Relaxed surfaces of TaGa3 (I4/mmm)

Miller indices refer to the conventional cell with roughly a = 3.8 Å, c = 8.7 Å. A slab's termination, or an adsorbate's site, needn't be the most stable one. Unless it was free, the lattice is the bulk crystal's, which may come from another functional.

A (112) slab (12 Ga and 4 Ta atoms), relaxed in RPBE:
16
Lattice="5.1859 0 0 0 5.4597 0 0 0 21.8631" pbc="T T F"
Ga 0.004 2.73 7.067
Ga 2.549 1.296 7.371
Ga 2.549 4.164 7.371
Ta 5.093 0 7.641
Ga 1.11 1.388 9.749
Ta 3.742 2.73 9.667
Ga 1.11 4.071 9.749
Ga 3.595 0 9.824
Ga 2.466 2.73 12.039
Ga 4.95 1.341 12.115
Ga 4.95 4.118 12.115
Ta 2.319 0 12.196
Ta 0.967 2.73 14.222
Ga 3.512 1.434 14.492
Ga 3.512 4.026 14.492
Ga 0.87 0 14.796

A (112) slab with H added as an adsorbate (12 Ga, 1 H and 4 Ta atoms), relaxed in RPBE with the first 8 atoms held:
17
Lattice="5.1859 0 0 0 5.4597 0 0 0 21.8631" pbc="T T F"
Ga 0.004 2.73 5.817
Ga 2.549 1.296 6.121
Ga 2.549 4.164 6.121
Ta 5.093 0 6.391
Ta 3.742 2.73 8.417
Ga 1.11 1.388 8.499
Ga 1.11 4.071 8.499
Ga 3.595 0 8.574
Ga 2.476 2.733 10.791
Ga 4.959 1.338 10.86
Ga 4.959 4.126 10.854
Ta 2.316 0.004 10.965
Ta 0.993 2.739 13.047
Ga 3.541 1.443 13.205
Ga 3.547 4.035 13.198
Ga 0.817 0.009 13.576
H 1.082 2.754 14.847

A (112) slab with OH added as an adsorbate (12 Ga, 1 H, 1 O and 4 Ta atoms), relaxed in RPBE with the first 8 atoms held:
18
Lattice="5.1859 0 0 0 5.4597 0 0 0 21.8631" pbc="T T F"
Ga 0.004 2.73 5.817
Ga 2.549 1.296 6.121
Ga 2.549 4.164 6.121
Ta 5.093 0 6.391
Ta 3.742 2.73 8.417
Ga 1.11 1.388 8.499
Ga 1.11 4.071 8.499
Ga 3.595 0 8.574
Ga 2.419 2.727 10.85
Ga 4.947 1.345 10.863
Ga 4.951 4.105 10.87
Ta 2.32 5.458 10.896
Ga 3.475 1.406 13.199
Ga 3.487 4.079 13.181
Ta 0.939 2.762 13.318
Ga 0.866 0.035 13.475
O 0.827 2.715 15.27
H 0.727 3.509 15.815
